Relaxed surfaces of LaCoGaGe2 (I4mm)

Miller indices refer to the conventional cell with roughly a = 4.3 Å, c = 10.2 Å. A slab's termination, or an adsorbate's site, needn't be the most stable one. Unless it was free, the lattice is the bulk crystal's, which may come from another functional.

A (100) slab with H added as an adsorbate (Co8Ga8Ge16HLa8), relaxed in RPBE with the first 20 atoms held:
41
Lattice="8.8004 0 0 0 10.0149 0 0 0 22.2403" pbc="T T F"
Ge 2.2 7.548 6.434
Ge 6.6 7.548 6.434
Ge 2.2 2.522 6.495
Ge 6.6 2.522 6.495
Ga 0 5.909 6.456
Ga 4.4 5.909 6.456
La 0 0.006 6.697
La 4.4 0.006 6.697
Co 0 3.458 6.777
Co 4.4 3.458 6.777
La 2.2 5.006 8.707
La 6.6 5.006 8.707
Co 2.2 8.448 8.696
Co 6.6 8.448 8.696
Ga 2.2 0.8 8.779
Ga 6.6 0.8 8.779
Ge 0 7.497 8.758
Ge 4.4 7.497 8.758
Ge 0 2.471 8.875
Ge 4.4 2.471 8.875
Ge 2.2 7.487 10.895
Ge 6.6 7.465 10.865
Ge 2.2 2.502 10.994
Ge 6.6 2.48 10.983
Ga 4.402 5.803 10.951
Ga 8.799 5.803 10.951
La -0.001 10.007 11.019
La 4.401 10.007 11.019
Co 0.002 3.427 11.05
Co 4.398 3.427 11.05
La 2.2 5.048 13.048
La 6.6 4.994 13.041
Co 2.2 8.521 13.029
Co 6.6 8.456 12.964
Ga 2.2 0.876 13.347
Ga 6.6 0.868 13.288
Ge 0.034 2.514 13.313
Ge 4.366 2.514 13.313
Ge 4.406 7.571 13.276
Ge 8.794 7.571 13.276
H 2.2 9.216 14.434

A (100) slab with H added as an adsorbate (Co8Ga8Ge16HLa8), relaxed in RPBE with the first 20 atoms held:
41
Lattice="8.8004 0 0 0 10.0149 0 0 0 22.2403" pbc="T T F"
Ge 2.2 7.548 6.434
Ge 6.6 7.548 6.434
Ge 2.2 2.522 6.495
Ge 6.6 2.522 6.495
Ga 0 5.909 6.456
Ga 4.4 5.909 6.456
La 0 0.006 6.697
La 4.4 0.006 6.697
Co 0 3.458 6.777
Co 4.4 3.458 6.777
La 2.2 5.006 8.707
La 6.6 5.006 8.707
Co 2.2 8.448 8.696
Co 6.6 8.448 8.696
Ga 2.2 0.8 8.779
Ga 6.6 0.8 8.779
Ge 0 7.497 8.758
Ge 4.4 7.497 8.758
Ge 0 2.471 8.875
Ge 4.4 2.471 8.875
Ge 6.6 2.489 10.95
Ga 4.403 5.805 10.949
Ga 8.797 5.805 10.949
Ge 2.2 7.505 10.878
Ge 6.6 7.487 10.87
Co 4.405 3.44 11.042
Co 8.796 3.44 11.042
La 0.004 10.012 11.035
La 4.396 10.012 11.035
Ge 2.2 2.498 11.058
Co 6.6 8.547 12.946
La 6.6 4.944 13.035
La 2.2 5.151 13.111
Co 2.2 8.328 13.063
Ge 4.492 7.537 13.238
Ge 8.709 7.537 13.238
Ga 6.6 0.96 13.287
Ge 0.091 2.539 13.298
Ge 4.309 2.539 13.298
Ga 2.2 0.745 13.355
H 2.2 7.439 14.337
